Relaxed structures from a DFT study of interstitial N at the Lomer edge dislocation in Si (Fd-3m)

They can include metastable forms and reference structures, such as a clean host or a free molecule. Learned potentials proposed many of the starting structures, and made any amorphous part.

The defect in the dipole's cell (NSi560, charge -1), relaxed in r2SCAN:
561
Lattice="19.118 -19.3038 -1.9265 19.1181 19.3038 1.9234 0 0 15.3992" pbc="T T T"
Si 19.196 -17.245 -0.003
Si 21.215 -15.863 -0.003
Si 17.386 -15.839 -0.006
Si 15.888 -11.687 -0.006
Si 19.639 -11.723 0.01
Si 23.471 -11.73 0.001
Si 12.127 -11.561 -0.002
Si 25.447 -10.37 0.001
Si 10.195 -10.295 -0.001
Si 14.048 -10.295 -0.001
Si 17.778 -10.322 -0.002
Si 21.558 -10.334 0.004
Si 8.271 -6.473 -0.001
Si 12.112 -6.473 -0.001
Si 15.823 -6.311 -0.001
Si 19.525 -6.194 -0.001
Si 23.391 -6.164 -0.001
Si 27.326 -6.063 0.014
Si 31.269 -6.032 -0.002
Si 10.191 -5.239 -0.001
Si 6.489 -5.024 -0.001
Si 13.896 -5.024 0
Si 17.573 -4.815 -0.002
Si 21.388 -4.806 -0.001
Si 25.28 -4.74 0
Si 33.329 -4.717 -0.021
Si 29.271 -4.617 0.023
Si 9.003 -1.245 -0.001
Si 11.384 -1.245 -0.001
Si 5.412 -0.764 -0.001
Si 14.975 -0.764 -0.002
Si 1.54 -0.702 -0.004
Si 18.846 -0.708 -0.001
Si 22.718 -0.665 -0.002
Si 35.904 -0.657 -0.015
Si 31.937 -0.562 -0.036
Si 26.658 -0.543 -0.002
Si 18.844 -18.588 1.923
Si 17.575 -14.488 1.923
Si 21.394 -14.495 1.922
Si 19.53 -13.105 1.922
Si 23.394 -13.137 1.921
Si 15.823 -12.995 1.923
Si 10.193 -9.015 1.924
Si 14.047 -9.01 1.924
Si 17.777 -8.987 1.924
Si 21.556 -8.942 1.923
Si 25.442 -8.942 1.929
Si 29.311 -8.926 1.924
Si 8.261 -7.748 1.924
Si 12.123 -7.748 1.924
Si 15.89 -7.622 1.924
Si 19.621 -7.563 1.923
Si 23.471 -7.562 1.924
Si 27.362 -7.499 1.933
Si 10.192 -3.993 1.924
Si 6.58 -3.721 1.924
Si 13.803 -3.722 1.924
Si 17.386 -3.458 1.923
Si 21.212 -3.434 1.923
Si 25.16 -3.339 1.923
Si 33.46 -3.337 1.917
Si 29.307 -3.117 1.92
Si 8.503 -2.478 1.923
Si 11.881 -2.478 1.924
Si 4.984 -2.097 1.924
Si 15.399 -2.097 1.923
Si 19.195 -2.052 1.923
Si 23.053 -2.018 1.923
Si 35.565 -2.009 1.914
Si 27.055 -1.894 1.922
Si 31.568 -1.888 1.912
Si 7.939 1.896 1.924
Si 12.448 1.896 1.924
Si 3.938 2.024 1.924
Si 16.45 2.023 1.923
Si 20.307 2.057 1.923
Si 24.103 2.101 1.923
Si 34.513 2.092 1.906
Si 27.624 2.478 1.92
Si 31.002 2.471 1.918
Si 10.194 3.111 1.924
Si 6.045 3.344 1.924
Si 14.343 3.344 1.924
Si 18.289 3.44 1.924
Si 22.116 3.464 1.923
Si 25.701 3.724 1.923
Si 32.922 3.72 1.917
Si 29.316 3.99 1.92
Si 8.259 7.485 1.925
Si 12.131 7.487 1.924
Si 16.035 7.575 1.924
Si 19.875 7.569 1.923
Si 23.606 7.632 1.926
Si 27.383 7.741 1.919
Si 10.193 8.928 1.925
Si 14.056 8.941 1.924
Si 17.952 8.964 1.923
Si 21.718 8.993 1.924
Si 25.459 9.007 1.921
Si 23.678 12.994 1.923
Si 19.968 13.119 1.922
Si 16.1 13.151 1.92
Si 18.106 14.51 1.917
Si 21.926 14.49 1.922
Si 19.196 -17.245 3.849
Si 21.214 -15.863 3.847
Si 19.638 -11.724 3.836
Si 23.467 -11.735 3.844
Si 12.126 -11.562 3.85
Si 25.443 -10.379 3.845
Si 10.195 -10.295 3.849
Si 14.048 -10.295 3.848
Si 17.778 -10.323 3.849
Si 21.557 -10.336 3.841
Si 8.271 -6.473 3.849
Si 12.112 -6.473 3.849
Si 15.823 -6.31 3.849
Si 19.527 -6.194 3.847
Si 23.396 -6.162 3.848
Si 27.345 -6.039 3.847
Si 31.273 -6.031 3.847
Si 10.191 -5.239 3.849
Si 6.488 -5.023 3.849
Si 13.895 -5.023 3.848
Si 17.575 -4.815 3.848
Si 21.391 -4.805 3.847
Si 25.286 -4.737 3.848
Si 33.333 -4.731 3.847
Si 29.306 -4.572 3.847
Si 9.001 -1.245 3.848
Si 11.383 -1.244 3.849
Si 5.408 -0.764 3.849
Si 14.975 -0.764 3.848
Si 1.535 -0.706 3.849
Si 18.847 -0.708 3.848
Si 22.72 -0.665 3.848
Si 35.897 -0.664 3.847
Si 26.664 -0.543 3.847
Si 31.957 -0.548 3.847
Si 7.544 0.545 3.849
Si 12.84 0.545 3.849
Si 3.601 0.67 3.849
Si 16.783 0.669 3.848
Si 20.656 0.713 3.848
Si 24.529 0.767 3.848
Si 34.093 0.774 3.846
Si 28.122 1.247 3.847
Si 30.504 1.245 3.847
Si 10.195 4.573 3.849
Si 6.17 4.741 3.849
Si 14.218 4.742 3.849
Si 18.11 4.811 3.848
Si 21.926 4.821 3.848
Si 25.607 5.025 3.847
Si 33.016 5.017 3.847
Si 29.313 5.233 3.847
Si 8.232 6.035 3.849
Si 12.156 6.037 3.849
Si 16.109 6.171 3.848
Si 19.974 6.201 3.848
Si 23.679 6.314 3.847
Si 27.394 6.47 3.847
Si 31.234 6.469 3.847
Si 21.716 10.33 3.848
Si 25.457 10.291 3.848
Si 14.056 10.375 3.849
Si 17.95 10.356 3.848
Si 16.033 11.745 3.846
Si 23.613 11.68 3.848
Si 12.129 11.824 3.849
Si 19.873 11.752 3.847
Si 22.113 15.847 3.847
Si 18.285 15.875 3.846
Si 20.305 17.256 3.845
Si 17.386 -15.839 3.851
Si 15.887 -11.687 3.853
Si 17.617 -14.447 5.749
Si 18.851 -18.581 5.778
Si 21.407 -14.486 5.766
Si 19.556 -13.079 5.757
Si 23.403 -13.132 5.769
Si 15.821 -13.004 5.778
Si 10.193 -9.015 5.774
Si 14.047 -9.012 5.774
Si 17.78 -8.985 5.772
Si 21.551 -8.951 5.769
Si 25.44 -8.945 5.765
Si 29.311 -8.927 5.77
Si 8.261 -7.749 5.774
Si 12.124 -7.748 5.773
Si 15.891 -7.624 5.773
Si 19.623 -7.562 5.771
Si 23.467 -7.568 5.769
Si 27.361 -7.501 5.761
Si 10.191 -3.992 5.774
Si 6.58 -3.721 5.774
Si 13.803 -3.722 5.773
Si 17.386 -3.458 5.773
Si 21.212 -3.435 5.772
Si 25.16 -3.339 5.772
Si 33.46 -3.337 5.777
Si 29.307 -3.117 5.774
Si 8.503 -2.478 5.773
Si 11.881 -2.478 5.774
Si 4.984 -2.097 5.775
Si 15.399 -2.098 5.773
Si 19.195 -2.052 5.773
Si 23.052 -2.019 5.773
Si 35.565 -2.009 5.78
Si 27.055 -1.894 5.773
Si 31.568 -1.888 5.783
Si 7.939 1.896 5.773
Si 12.449 1.896 5.773
Si 3.937 2.024 5.774
Si 16.45 2.023 5.773
Si 20.307 2.057 5.773
Si 24.103 2.101 5.773
Si 34.513 2.092 5.787
Si 27.623 2.478 5.774
Si 31.002 2.471 5.777
Si 10.194 3.111 5.773
Si 6.044 3.344 5.773
Si 14.343 3.344 5.774
Si 18.289 3.44 5.773
Si 22.116 3.464 5.773
Si 25.701 3.724 5.772
Si 32.922 3.72 5.777
Si 29.316 3.99 5.775
Si 8.259 7.483 5.772
Si 12.132 7.485 5.773
Si 16.036 7.574 5.774
Si 19.875 7.569 5.773
Si 23.606 7.631 5.769
Si 27.383 7.741 5.776
Si 10.195 8.926 5.773
Si 14.057 8.939 5.773
Si 17.952 8.964 5.774
Si 21.718 8.993 5.771
Si 25.459 9.007 5.774
Si 23.677 12.995 5.772
Si 16.106 13.145 5.774
Si 19.969 13.116 5.774
Si 18.108 14.508 5.774
Si 21.925 14.491 5.773
Si 19.237 -17.223 7.69
Si 21.242 -15.852 7.691
Si 17.46 -15.773 7.669
Si 15.893 -11.684 7.698
Si 19.638 -11.727 7.693
Si 23.471 -11.732 7.695
Si 12.127 -11.561 7.701
Si 25.447 -10.372 7.695
Si 10.195 -10.295 7.699
Si 14.049 -10.296 7.698
Si 17.782 -10.32 7.697
Si 21.557 -10.337 7.695
Si 8.271 -6.473 7.698
Si 12.112 -6.473 7.698
Si 15.824 -6.311 7.697
Si 19.525 -6.195 7.697
Si 23.39 -6.167 7.695
Si 27.325 -6.065 7.679
Si 31.268 -6.033 7.696
Si 10.192 -5.239 7.698
Si 6.488 -5.023 7.698
Si 13.896 -5.025 7.697
Si 17.574 -4.816 7.697
Si 21.388 -4.807 7.697
Si 25.278 -4.743 7.694
Si 33.329 -4.717 7.715
Si 29.27 -4.618 7.671
Si 9.003 -1.245 7.698
Si 11.384 -1.245 7.699
Si 5.412 -0.764 7.699
Si 14.975 -0.764 7.698
Si 1.54 -0.702 7.702
Si 18.846 -0.708 7.698
Si 22.718 -0.665 7.698
Si 35.904 -0.657 7.708
Si 31.936 -0.562 7.73
Si 26.658 -0.543 7.696
Si 7.548 0.546 7.699
Si 12.841 0.545 7.698
Si 3.607 0.672 7.7
Si 16.782 0.67 7.698
Si 20.654 0.713 7.698
Si 24.526 0.768 7.698
Si 34.097 0.774 7.729
Si 28.117 1.247 7.701
Si 30.499 1.239 7.702
Si 10.198 4.574 7.698
Si 6.177 4.744 7.696
Si 14.219 4.742 7.699
Si 18.11 4.811 7.698
Si 21.925 4.821 7.698
Si 25.597 5.037 7.689
Si 33.009 5.003 7.716
Si 29.321 5.226 7.708
Si 8.236 6.037 7.697
Si 12.158 6.038 7.698
Si 16.109 6.172 7.699
Si 19.973 6.2 7.698
Si 23.672 6.322 7.693
Si 27.399 6.464 7.702
Si 31.238 6.468 7.698
Si 21.718 10.326 7.697
Si 25.455 10.292 7.698
Si 14.056 10.374 7.698
Si 17.95 10.355 7.7
Si 16.033 11.745 7.702
Si 19.874 11.749 7.699
Si 23.612 11.681 7.697
Si 12.129 11.824 7.699
Si 22.113 15.847 7.698
Si 18.285 15.876 7.701
Si 20.305 17.256 7.7
Si 18.98 -18.563 9.623
Si 17.61 -14.456 9.623
Si 21.408 -14.487 9.622
Si 19.552 -13.085 9.622
Si 23.404 -13.131 9.622
Si 15.828 -12.997 9.623
Si 10.192 -9.013 9.624
Si 14.048 -9.011 9.623
Si 17.78 -8.985 9.623
Si 21.552 -8.95 9.621
Si 25.443 -8.94 9.62
Si 29.309 -8.927 9.621
Si 8.261 -7.748 9.624
Si 12.124 -7.748 9.623
Si 15.891 -7.624 9.623
Si 19.623 -7.562 9.622
Si 23.467 -7.566 9.621
Si 27.363 -7.493 9.618
Si 10.193 -3.993 9.623
Si 6.583 -3.721 9.623
Si 13.805 -3.724 9.622
Si 17.385 -3.459 9.622
Si 21.207 -3.436 9.622
Si 25.145 -3.344 9.62
Si 33.424 -3.305 9.638
Si 29.237 -3.187 9.581
Si 8.506 -2.478 9.623
Si 11.884 -2.481 9.622
Si 4.99 -2.096 9.626
Si 15.399 -2.098 9.622
Si 19.192 -2.052 9.623
Si 23.044 -2.02 9.622
Si 31.405 -1.998 9.581
Si 27.036 -1.904 9.616
Si 7.95 1.897 9.622
Si 12.45 1.896 9.623
Si 3.959 2.029 9.621
Si 16.449 2.023 9.623
Si 20.305 2.058 9.622
Si 24.102 2.101 9.623
Si 34.639 2.175 9.594
Si 27.602 2.507 9.605
Si 10.199 3.112 9.622
Si 6.058 3.347 9.622
Si 14.344 3.344 9.624
Si 18.288 3.44 9.623
Si 22.115 3.463 9.623
Si 25.683 3.742 9.611
Si 32.933 3.686 9.638
Si 29.342 3.966 9.628
Si 8.259 7.484 9.622
Si 12.131 7.486 9.623
Si 16.035 7.575 9.624
Si 19.876 7.568 9.623
Si 23.608 7.629 9.622
Si 27.382 7.742 9.624
Si 10.193 8.928 9.622
Si 14.056 8.94 9.624
Si 17.952 8.964 9.625
Si 21.719 8.991 9.623
Si 25.458 9.008 9.623
Si 23.677 12.995 9.622
Si 19.968 13.118 9.624
Si 16.1 13.151 9.627
Si 18.106 14.51 9.63
Si 21.926 14.49 9.624
Si 35.556 -1.976 9.651
Si 31.011 2.416 9.656
Si 15.893 -11.684 11.548
Si 23.471 -11.731 11.548
Si 12.126 -11.562 11.546
Si 25.447 -10.371 11.547
Si 10.195 -10.295 11.548
Si 14.049 -10.296 11.548
Si 17.782 -10.32 11.548
Si 21.557 -10.337 11.549
Si 8.27 -6.472 11.549
Si 12.112 -6.473 11.548
Si 15.823 -6.311 11.548
Si 19.525 -6.195 11.547
Si 23.39 -6.166 11.547
Si 27.331 -6.053 11.547
Si 31.261 -6.031 11.547
Si 10.191 -5.239 11.548
Si 6.487 -5.022 11.548
Si 13.896 -5.024 11.548
Si 17.573 -4.815 11.547
Si 21.387 -4.806 11.547
Si 25.277 -4.741 11.547
Si 33.316 -4.723 11.547
Si 29.277 -4.596 11.547
Si 9.014 -1.247 11.548
Si 11.392 -1.25 11.548
Si 5.448 -0.766 11.549
Si 14.975 -0.764 11.548
Si 1.626 -0.704 11.549
Si 18.842 -0.708 11.548
Si 22.708 -0.666 11.547
Si 31.628 -0.749 11.546
Si 36.103 -0.627 11.546
Si 26.646 -0.548 11.547
N 33.158 -0.157 11.545
Si 7.569 0.547 11.548
Si 12.842 0.545 11.548
Si 3.657 0.673 11.549
Si 16.781 0.67 11.548
Si 20.649 0.714 11.547
Si 24.518 0.761 11.547
Si 34.421 0.889 11.546
Si 30.374 1.179 11.547
Si 28.033 1.294 11.546
Si 10.198 4.574 11.548
Si 6.178 4.744 11.548
Si 14.219 4.742 11.549
Si 18.11 4.811 11.548
Si 21.926 4.82 11.548
Si 25.603 5.03 11.547
Si 33.02 5.011 11.547
Si 29.32 5.223 11.547
Si 8.236 6.038 11.548
Si 12.157 6.038 11.548
Si 16.109 6.172 11.549
Si 19.974 6.2 11.548
Si 23.677 6.317 11.547
Si 27.4 6.463 11.547
Si 31.238 6.463 11.547
Si 21.717 10.328 11.548
Si 25.455 10.294 11.547
Si 14.054 10.377 11.549
Si 17.949 10.356 11.549
Si 23.611 11.683 11.548
Si 12.124 11.824 11.548
Si 19.873 11.751 11.55
Si 22.115 15.85 11.547
Si 19.238 -17.223 11.555
Si 21.242 -15.851 11.553
Si 17.46 -15.773 11.576
Si 19.639 -11.727 11.551
Si 16.032 11.746 11.551
Si 18.267 15.891 11.55
Si 20.309 17.262 11.553
Si 35.556 -1.975 13.441
Si 31.011 2.415 13.438
Si 18.851 -18.581 13.467
Si 21.408 -14.484 13.478
Si 17.617 -14.446 13.496
Si 19.556 -13.078 13.487
Si 23.404 -13.13 13.475
Si 15.821 -13.003 13.469
Si 10.193 -9.014 13.473
Si 14.047 -9.011 13.473
Si 17.78 -8.985 13.473
Si 21.552 -8.95 13.474
Si 25.443 -8.939 13.474
Si 29.309 -8.927 13.473
Si 8.261 -7.748 13.473
Si 12.124 -7.748 13.473
Si 15.891 -7.624 13.473
Si 19.623 -7.562 13.473
Si 23.467 -7.566 13.473
Si 27.364 -7.493 13.476
Si 10.193 -3.993 13.473
Si 6.583 -3.722 13.474
Si 13.805 -3.724 13.474
Si 17.384 -3.459 13.472
Si 21.206 -3.436 13.473
Si 25.146 -3.343 13.473
Si 33.425 -3.305 13.456
Si 29.238 -3.186 13.512
Si 8.505 -2.478 13.472
Si 11.884 -2.481 13.475
Si 4.99 -2.096 13.472
Si 15.399 -2.098 13.473
Si 19.192 -2.052 13.473
Si 23.044 -2.02 13.472
Si 31.406 -1.997 13.513
Si 27.036 -1.903 13.478
Si 7.95 1.898 13.475
Si 12.45 1.896 13.473
Si 3.959 2.029 13.476
Si 16.449 2.023 13.473
Si 20.305 2.058 13.473
Si 24.103 2.101 13.472
Si 34.639 2.175 13.499
Si 27.602 2.507 13.488
Si 10.199 3.113 13.475
Si 6.058 3.347 13.475
Si 14.344 3.344 13.474
Si 18.288 3.44 13.473
Si 22.115 3.462 13.472
Si 25.683 3.743 13.483
Si 32.933 3.686 13.455
Si 29.343 3.966 13.466
Si 8.259 7.485 13.474
Si 12.131 7.487 13.474
Si 16.035 7.575 13.473
Si 19.876 7.568 13.473
Si 23.608 7.629 13.473
Si 27.382 7.742 13.47
Si 10.193 8.928 13.474
Si 14.055 8.94 13.473
Si 17.952 8.963 13.473
Si 21.72 8.991 13.473
Si 25.458 9.008 13.472
Si 23.675 12.997 13.472
Si 19.965 13.122 13.473
Si 16.097 13.155 13.473
Si 18.102 14.515 13.473
Si 21.923 14.493 13.473
Si 7.548 0.546 15.398
Si 12.841 0.545 15.398
Si 3.607 0.672 15.398
Si 16.782 0.67 15.398
Si 20.654 0.713 15.397
Si 24.526 0.768 15.397
Si 34.097 0.774 15.363
Si 28.117 1.247 15.392
Si 30.499 1.239 15.393
Si 10.197 4.575 15.399
Si 6.177 4.745 15.4
Si 14.218 4.743 15.398
Si 18.11 4.811 15.398
Si 21.926 4.82 15.398
Si 25.597 5.037 15.406
Si 33.009 5.003 15.377
Si 29.321 5.226 15.387
Si 8.236 6.038 15.4
Si 12.157 6.039 15.399
Si 16.108 6.172 15.398
Si 19.974 6.2 15.398
Si 23.672 6.322 15.402
Si 27.399 6.464 15.393
Si 31.238 6.468 15.395
Si 21.717 10.327 15.397
Si 25.455 10.293 15.396
Si 14.054 10.377 15.398
Si 17.949 10.357 15.397
Si 16.031 11.746 15.396
Si 23.611 11.682 15.396
Si 12.124 11.825 15.399
Si 19.873 11.751 15.396
Si 22.115 15.849 15.399
Si 18.268 15.892 15.395
Si 20.309 17.262 15.391
